Relaxed crystal structures

Ru4Ga2Al2Si3 (Pcca), relaxed in r2SCAN:
{"group": "Pcca", "cell": {"a": 5.777, "b": 5.78, "c": 18.35}, "sites": [["Ru", "4d", 0.25, 0, 0.2761], ["Ru", "4d", 0.25, 0, 0.0345], ["Ru", "4e", 0.25, 0.5, 0.3406], ["Ru", "4e", 0.25, 0.5, 0.0944], ["Si", "4c", 0, 0.3485, 0.25], ["Ga", "8f", 0.0698, 0.1611, 0.3988], ["Al", "8f", 0.9163, 0.3245, 0.5323], ["Si", "8f", 0.0944, 0.2019, 0.6684]]}

Os3GaAlSi3 (P-1), relaxed in r2SCAN:
{"group": "P-1", "cell": {"a": 4.747, "b": 6.74, "c": 7.905, "alpha": 103.5, "beta": 106.27, "gamma": 100.28}, "sites": [["Os", "2i", 0.139, 0.3193, 0.0611], ["Os", "2i", 0.0422, 0.2876, 0.4269], ["Os", "2i", 0.3654, 0.026, 0.2347], ["Ga", "2i", 0.4302, 0.6736, 0.0681], ["Al", "2i", 0.0475, 0.6436, 0.2653], ["Si", "2i", 0.2632, 0.0201, 0.5194], ["Si", "2i", 0.5412, 0.4127, 0.3541], ["Si", "2i", 0.8035, 0.0237, 0.1088]]}

Os2Ir3Ga2Al7 (P-4n2), relaxed in r2SCAN:
{"group": "P-4n2", "cell": {"a": 5.91, "c": 23.329}, "sites": [["Ir", "2a", 0, 0, 0], ["Ir", "4h", 0, 0.5, 0.9478], ["Ir", "4e", 0, 0, 0.3941], ["Os", "4h", 0, 0.5, 0.1519], ["Os", "4e", 0, 0, 0.199], ["Ir", "2d", 0, 0.5, 0.75], ["Al", "4f", 0.1664, 0.3336, 0.25], ["Al", "8i", 0.3369, 0.1856, 0.3554], ["Ga", "8i", 0.1501, 0.2809, 0.4657], ["Al", "8i", 0.344, 0.3071, 0.5916], ["Al", "8i", 0.1666, 0.174, 0.6992]]}

FeOs2GaAlSi3 (P-1), relaxed in r2SCAN:
{"group": "P-1", "cell": {"a": 4.689, "b": 6.615, "c": 23.286, "alpha": 102.99, "beta": 106.59, "gamma": 100.3}, "sites": [["Fe", "2i", 0.1311, 0.3134, 0.0182], ["Os", "2i", 0.1293, 0.316, 0.3491], ["Os", "2i", 0.1473, 0.3231, 0.6919], ["Fe", "2i", 0.0292, 0.2757, 0.1335], ["Os", "2i", 0.0409, 0.2886, 0.4744], ["Os", "2i", 0.0554, 0.3013, 0.815], ["Fe", "2i", 0.3579, 0.029, 0.0738], ["Os", "2i", 0.3598, 0.0228, 0.4091], ["Os", "2i", 0.3773, 0.0303, 0.752], ["Ga", "2i", 0.4202, 0.676, 0.0189], ["Ga", "2i", 0.4268, 0.6711, 0.3533], ["Ga", "2i", 0.4438, 0.6785, 0.6964], ["Al", "2i", 0.0401, 0.625, 0.0836], ["Al", "2i", 0.043, 0.643, 0.4199], ["Al", "2i", 0.0552, 0.6507, 0.7637], ["Si", "2i", 0.2514, 0.0235, 0.164], ["Si", "2i", 0.264, 0.02, 0.5066], ["Si", "2i", 0.2786, 0.0234, 0.85], ["Si", "2i", 0.5193, 0.3965, 0.1108], ["Si", "2i", 0.5365, 0.4135, 0.4498], ["Si", "2i", 0.5637, 0.425, 0.7921], ["Si", "2i", 0.8186, 0.0223, 0.0349], ["Si", "2i", 0.7946, 0.021, 0.3657], ["Si", "2i", 0.8119, 0.0274, 0.7083]]}

SrGa4Al8O19 (P63/mmc), relaxed in r2SCAN:
{"group": "P6_3/mmc", "cell": {"a": 5.645, "c": 22.242}, "sites": [["Sr", "2d", "2/3", "1/3", 0.25], ["Al", "2a", 0, 0, 0], ["Al", "2b", 0, 0, 0.25], ["Ga", "4f", "1/3", "2/3", 0.0283], ["Ga", "4f", "1/3", "2/3", 0.1891], ["Al", "12k", 0.1676, 0.3352, 0.8914], ["O", "4e", 0, 0, 0.1487], ["O", "4f", "1/3", "2/3", 0.9441], ["O", "6h", 0.1782, 0.3564, 0.25], ["O", "12k", 0.1507, 0.3014, 0.0527], ["O", "12k", 0.5061, 0.0122, 0.1471]]}

RuOs2GaAlSi3 (P-1), relaxed in r2SCAN:
{"group": "P-1", "cell": {"a": 8.894, "b": 10.621, "c": 8.528, "alpha": 63.91, "beta": 105.91, "gamma": 86.44}, "sites": [["Ru", "2i", 0.8547, 0.1121, 0.06], ["Os", "2i", 0.1872, 0.447, 0.0578], ["Os", "2i", 0.5169, 0.7812, 0.0585], ["Ru", "2i", 0.9638, 0.8281, 0.4248], ["Os", "2i", 0.2976, 0.1585, 0.4254], ["Os", "2i", 0.6308, 0.4921, 0.426], ["Ru", "2i", 0.1831, 0.9745, 0.2328], ["Os", "2i", 0.517, 0.3072, 0.2357], ["Os", "2i", 0.8473, 0.6446, 0.2357], ["Ga", "2i", 0.7198, 0.32, 0.0707], ["Ga", "2i", 0.0524, 0.6546, 0.0763], ["Al", "2i", 0.3771, 0.9924, 0.0591], ["Al", "2i", 0.6768, 0.0526, 0.267], ["Ga", "2i", 0.0075, 0.3775, 0.2648], ["Al", "2i", 0.3415, 0.7215, 0.2649], ["Si", "2i", 0.2457, 0.7501, 0.5165], ["Si", "2i", 0.5814, 0.0805, 0.5239], ["Si", "2i", 0.9154, 0.4147, 0.5163], ["Si", "2i", 0.025, 0.0792, 0.3548], ["Si", "2i", 0.3567, 0.4173, 0.3524], ["Si", "2i", 0.6858, 0.7502, 0.3526], ["Si", "2i", 0.2913, 0.2033, 0.11], ["Si", "2i", 0.6211, 0.5367, 0.1084], ["Si", "2i", 0.9548, 0.8716, 0.1094]]}

Ru4Os5Ga3Al3Si9 (P-1), relaxed in r2SCAN:
{"group": "P-1", "cell": {"a": 8.885, "b": 10.609, "c": 8.525, "alpha": 63.94, "beta": 105.92, "gamma": 86.33}, "sites": [["Ru", "2i", 0.8545, 0.1125, 0.0598], ["Ru", "2i", 0.1861, 0.4468, 0.0577], ["Os", "2i", 0.5169, 0.7812, 0.0583], ["Ru", "2i", 0.9638, 0.8281, 0.4247], ["Os", "2i", 0.2968, 0.159, 0.4248], ["Os", "2i", 0.6309, 0.4927, 0.4259], ["Ru", "2i", 0.1832, 0.9742, 0.233], ["Os", "2i", 0.5163, 0.3081, 0.2352], ["Os", "2i", 0.8474, 0.6442, 0.235], ["Ga", "2i", 0.7188, 0.322, 0.0682], ["Ga", "2i", 0.0525, 0.6535, 0.0756], ["Al", "2i", 0.3772, 0.9924, 0.0594], ["Al", "2i", 0.6772, 0.053, 0.2671], ["Ga", "2i", 0.0082, 0.3783, 0.2638], ["Al", "2i", 0.3417, 0.7211, 0.2651], ["Si", "2i", 0.246, 0.7499, 0.5167], ["Si", "2i", 0.5811, 0.0808, 0.5237], ["Si", "2i", 0.9156, 0.4144, 0.516], ["Si", "2i", 0.0247, 0.0794, 0.3547], ["Si", "2i", 0.3554, 0.4172, 0.3518], ["Si", "2i", 0.686, 0.7504, 0.3523], ["Si", "2i", 0.2908, 0.2037, 0.1099], ["Si", "2i", 0.6226, 0.5366, 0.1089], ["Si", "2i", 0.955, 0.8713, 0.1093]]}

Ru5Os4Ga3Al3Si9 (P-1), relaxed in r2SCAN:
{"group": "P-1", "cell": {"a": 8.882, "b": 10.603, "c": 8.518, "alpha": 63.9, "beta": 105.92, "gamma": 86.3}, "sites": [["Ru", "2i", 0.8545, 0.1128, 0.0596], ["Ru", "2i", 0.1858, 0.4465, 0.0574], ["Os", "2i", 0.5173, 0.7807, 0.0586], ["Ru", "2i", 0.9632, 0.8278, 0.4234], ["Os", "2i", 0.2965, 0.1592, 0.4244], ["Os", "2i", 0.6316, 0.4927, 0.426], ["Ru", "2i", 0.183, 0.9747, 0.2324], ["Os", "2i", 0.5164, 0.3081, 0.2355], ["Ru", "2i", 0.8475, 0.6437, 0.2355], ["Ga", "2i", 0.7184, 0.3226, 0.0671], ["Ga", "2i", 0.0506, 0.6539, 0.0748], ["Al", "2i", 0.3765, 0.9931, 0.058], ["Al", "2i", 0.6768, 0.0535, 0.2672], ["Ga", "2i", 0.0078, 0.3791, 0.2647], ["Al", "2i", 0.3423, 0.721, 0.2654], ["Si", "2i", 0.2457, 0.7496, 0.5167], ["Si", "2i", 0.581, 0.0807, 0.5243], ["Si", "2i", 0.9158, 0.4146, 0.5187], ["Si", "2i", 0.0248, 0.0797, 0.3548], ["Si", "2i", 0.3552, 0.4168, 0.352], ["Si", "2i", 0.6873, 0.7502, 0.3522], ["Si", "2i", 0.2905, 0.2044, 0.1089], ["Si", "2i", 0.6233, 0.5364, 0.1094], ["Si", "2i", 0.9561, 0.8711, 0.1102]]}

Ru3Os6Ga3Al3GeSi8 (P-1), relaxed in r2SCAN:
{"group": "P-1", "cell": {"a": 8.923, "b": 10.649, "c": 8.526, "alpha": 63.91, "beta": 105.79, "gamma": 86.4}, "sites": [["Ru", "2i", 0.855, 0.1133, 0.0587], ["Ru", "2i", 0.187, 0.4466, 0.0594], ["Os", "2i", 0.5153, 0.7824, 0.0575], ["Os", "2i", 0.9629, 0.8309, 0.4253], ["Os", "2i", 0.2992, 0.1579, 0.4258], ["Os", "2i", 0.6264, 0.4939, 0.4233], ["Ru", "2i", 0.1837, 0.9739, 0.2339], ["Os", "2i", 0.5163, 0.3078, 0.2345], ["Os", "2i", 0.842, 0.6489, 0.227], ["Ga", "2i", 0.7174, 0.3231, 0.0653], ["Ga", "2i", 0.0495, 0.655, 0.0712], ["Al", "2i", 0.3784, 0.9915, 0.0617], ["Al", "2i", 0.6772, 0.0529, 0.2663], ["Ga", "2i", 0.0086, 0.3775, 0.2613], ["Al", "2i", 0.3419, 0.7203, 0.2659], ["Si", "2i", 0.2475, 0.7524, 0.5192], ["Si", "2i", 0.5809, 0.08, 0.5243], ["Ge", "2i", 0.9121, 0.4132, 0.5229], ["Si", "2i", 0.0238, 0.0789, 0.3535], ["Si", "2i", 0.357, 0.4164, 0.3526], ["Si", "2i", 0.6847, 0.7516, 0.3511], ["Si", "2i", 0.292, 0.2028, 0.1113], ["Si", "2i", 0.622, 0.5375, 0.1079], ["Si", "2i", 0.9524, 0.8731, 0.1066]]}

Ru4Os5Ga3Al3Si9 (P-1), relaxed in PBEsol:
{"group": "P-1", "cell": {"a": 8.858, "b": 10.587, "c": 8.511, "alpha": 63.83, "beta": 105.92, "gamma": 86.36}, "sites": [["Os", "2i", 0.8532, 0.114, 0.0588], ["Ru", "2i", 0.186, 0.4442, 0.0585], ["Ru", "2i", 0.5172, 0.7809, 0.0582], ["Os", "2i", 0.964, 0.8272, 0.4258], ["Os", "2i", 0.2963, 0.1593, 0.4248], ["Ru", "2i", 0.6275, 0.4942, 0.4221], ["Os", "2i", 0.1832, 0.9728, 0.2339], ["Ru", "2i", 0.5137, 0.308, 0.233], ["Os", "2i", 0.8459, 0.6447, 0.2346], ["Ga", "2i", 0.7129, 0.3263, 0.0635], ["Ga", "2i", 0.0538, 0.6517, 0.0755], ["Al", "2i", 0.3799, 0.9914, 0.0614], ["Al", "2i", 0.6747, 0.0544, 0.2658], ["Ga", "2i", 0.0056, 0.3821, 0.2635], ["Al", "2i", 0.3442, 0.7182, 0.2705], ["Si", "2i", 0.2486, 0.7467, 0.5264], ["Si", "2i", 0.5785, 0.0826, 0.5226], ["Si", "2i", 0.9114, 0.4163, 0.5211], ["Si", "2i", 0.0229, 0.0815, 0.3535], ["Si", "2i", 0.3572, 0.4165, 0.3524], ["Si", "2i", 0.6853, 0.753, 0.35], ["Si", "2i", 0.2903, 0.2019, 0.111], ["Si", "2i", 0.623, 0.5378, 0.1107], ["Si", "2i", 0.9539, 0.8693, 0.1098]]}

Ru4Os5Ga3Al3Si9 (P-1), relaxed in PBEsol:
{"group": "P-1", "cell": {"a": 4.743, "b": 11.417, "c": 13.073, "alpha": 72.63, "beta": 89.32, "gamma": 84.8}, "sites": [["Ru", "2i", 0.0091, 0.0668, 0.1258], ["Ru", "2i", 0.6774, 0.4005, 0.4588], ["Os", "2i", 0.3453, 0.7347, 0.7935], ["Ru", "2i", 0.8035, 0.8144, 0.2375], ["Os", "2i", 0.4688, 0.1464, 0.5709], ["Os", "2i", 0.1365, 0.479, 0.9043], ["Ru", "2i", 0.2776, 0.854, 0.0878], ["Os", "2i", 0.9446, 0.1865, 0.4191], ["Os", "2i", 0.6112, 0.5197, 0.7543], ["Al", "2i", 0.1817, 0.1802, 0.2449], ["Ga", "2i", 0.8495, 0.511, 0.5812], ["Ga", "2i", 0.5151, 0.8496, 0.9141], ["Al", "2i", 0.7465, 0.0362, 0.3041], ["Ga", "2i", 0.4013, 0.3696, 0.6361], ["Al", "2i", 0.0777, 0.7046, 0.9705], ["Si", "2i", 0.0834, 0.6619, 0.1823], ["Si", "2i", 0.7497, 0.9927, 0.5174], ["Si", "2i", 0.4175, 0.3244, 0.8495], ["Si", "2i", 0.2856, 0.9047, 0.2547], ["Si", "2i", 0.9505, 0.2352, 0.5886], ["Si", "2i", 0.6208, 0.5698, 0.9225], ["Si", "2i", 0.764, 0.9337, 0.0458], ["Si", "2i", 0.4244, 0.2682, 0.3774], ["Si", "2i", 0.0923, 0.6014, 0.7115]]}

Ru3Os6Ga3Al3GeSi8 (P-1), relaxed in PBEsol:
{"group": "P-1", "cell": {"a": 8.877, "b": 10.643, "c": 8.534, "alpha": 63.89, "beta": 105.92, "gamma": 86.38}, "sites": [["Os", "2i", 0.8554, 0.1119, 0.0603], ["Ru", "2i", 0.1845, 0.4456, 0.059], ["Os", "2i", 0.5172, 0.7835, 0.0575], ["Ru", "2i", 0.9642, 0.8277, 0.4253], ["Os", "2i", 0.2947, 0.159, 0.4241], ["Os", "2i", 0.6308, 0.492, 0.4301], ["Ru", "2i", 0.183, 0.9739, 0.2326], ["Os", "2i", 0.5147, 0.3022, 0.2391], ["Os", "2i", 0.8479, 0.6463, 0.2355], ["Ga", "2i", 0.7196, 0.3204, 0.0695], ["Ga", "2i", 0.0531, 0.6523, 0.077], ["Al", "2i", 0.3781, 0.9921, 0.0604], ["Al", "2i", 0.6756, 0.053, 0.2693], ["Ga", "2i", 0.0076, 0.3783, 0.2642], ["Al", "2i", 0.3422, 0.7211, 0.2661], ["Si", "2i", 0.2457, 0.7514, 0.5185], ["Si", "2i", 0.5794, 0.0801, 0.529], ["Si", "2i", 0.9139, 0.4148, 0.518], ["Si", "2i", 0.0264, 0.0795, 0.3554], ["Si", "2i", 0.3551, 0.4177, 0.3501], ["Si", "2i", 0.6863, 0.7517, 0.3523], ["Si", "2i", 0.2881, 0.2019, 0.1105], ["Ge", "2i", 0.6233, 0.534, 0.1134], ["Si", "2i", 0.9549, 0.8703, 0.1109]]}

Ru4Os5Ga3Al3Si9 (P-1), relaxed in PBEsol:
{"group": "P-1", "cell": {"a": 10.254, "b": 6.683, "c": 10.465, "alpha": 109.46, "beta": 93.25, "gamma": 84.63}, "sites": [["Ru", "2i", 0.0073, 0.3194, 0.0646], ["Os", "2i", 0.3396, 0.3211, 0.3981], ["Ru", "2i", 0.6728, 0.3176, 0.7327], ["Os", "2i", 0.7305, 0.2873, 0.1535], ["Os", "2i", 0.0641, 0.2889, 0.4893], ["Ru", "2i", 0.3974, 0.289, 0.8218], ["Os", "2i", 0.9667, 0.0301, 0.1995], ["Os", "2i", 0.2992, 0.0258, 0.533], ["Ru", "2i", 0.6317, 0.0272, 0.8662], ["Ga", "2i", 0.0964, 0.6742, 0.1682], ["Al", "2i", 0.4345, 0.6744, 0.4944], ["Ga", "2i", 0.7645, 0.6732, 0.8325], ["Ga", "2i", 0.8342, 0.6396, 0.0997], ["Al", "2i", 0.1729, 0.6483, 0.4397], ["Al", "2i", 0.5045, 0.6425, 0.7724], ["Si", "2i", 0.7398, 0.0243, 0.2622], ["Si", "2i", 0.073, 0.0254, 0.5968], ["Si", "2i", 0.4072, 0.0271, 0.9306], ["Si", "2i", 0.9463, 0.415, 0.2973], ["Si", "2i", 0.2795, 0.4156, 0.6312], ["Si", "2i", 0.6108, 0.4102, 0.9645], ["Si", "2i", 0.1953, 0.024, 0.3039], ["Si", "2i", 0.5274, 0.0247, 0.64], ["Si", "2i", 0.8619, 0.0241, 0.9718]]}
